Relaxed crystal structures

LaOs4B4 (P42/n), relaxed in r2SCAN+rVV10:
{"group": "P4_2/n", "origin": 2, "cell": {"a": 7.622, "c": 3.978}, "sites": [["La", "2a", 0.25, 0.25, 0.25], ["Os", "8g", 0.1052, 0.6441, 0.141], ["B", "8g", 0.0307, 0.9142, 0.1415]]}

ScOs3B4 (Cmcm), relaxed in r2SCAN+rVV10:
{"group": "Cmcm", "cell": {"a": 2.941, "b": 11.785, "c": 9.798}, "sites": [["Sc", "4a", 0, 0, 0], ["Os", "4c", 0, 0.489, 0.25], ["Os", "8f", 0, 0.2986, 0.6082], ["B", "4c", 0, 0.1289, 0.25], ["B", "4c", 0, 0.8505, 0.25], ["B", "8f", 0, 0.3436, 0.1084]]}

Mo2B (I4/mcm), relaxed in r2SCAN+rVV10:
{"group": "I4/mcm", "cell": {"a": 5.53, "c": 4.739}, "sites": [["Mo", "8h", 0.1693, 0.6693, 0], ["B", "4a", 0, 0, 0.25]]}

CeOs2B2 (Fddd), relaxed in r2SCAN+rVV10:
{"group": "Fddd", "origin": 2, "cell": {"a": 6.595, "b": 8.979, "c": 9.99}, "sites": [["Ce", "8a", 0.125, 0.125, 0.125], ["Os", "16g", 0.125, 0.125, 0.4872], ["B", "16f", 0.125, 0.44, 0.125]]}

Mo2OsB2 (Pnnm), relaxed in r2SCAN+rVV10:
{"group": "Pnnm", "cell": {"a": 7.52, "b": 9.592, "c": 3.059}, "sites": [["Mo", "4g", 0.0757, 0.1393, 0], ["Mo", "4g", 0.308, 0.8686, 0], ["Os", "4g", 0.1186, 0.6063, 0], ["B", "4g", 0.3779, 0.2664, 0], ["B", "4g", 0.3852, 0.4604, 0]]}

Ta2OsB2 (P4/mnc), relaxed in r2SCAN+rVV10:
{"group": "P4/mnc", "cell": {"a": 5.868, "c": 6.848}, "sites": [["Ta", "8h", 0.1642, 0.3141, 0], ["Os", "4e", 0, 0, 0.2785], ["B", "8g", 0.1147, 0.6147, 0.25]]}

W2OsB2 (Pnnm), relaxed in r2SCAN+rVV10:
{"group": "Pnnm", "cell": {"a": 7.53, "b": 9.622, "c": 3.062}, "sites": [["W", "4g", 0.0736, 0.1397, 0], ["W", "4g", 0.3085, 0.8685, 0], ["Os", "4g", 0.1186, 0.6063, 0], ["B", "4g", 0.3766, 0.2674, 0], ["B", "4g", 0.3845, 0.4606, 0]]}
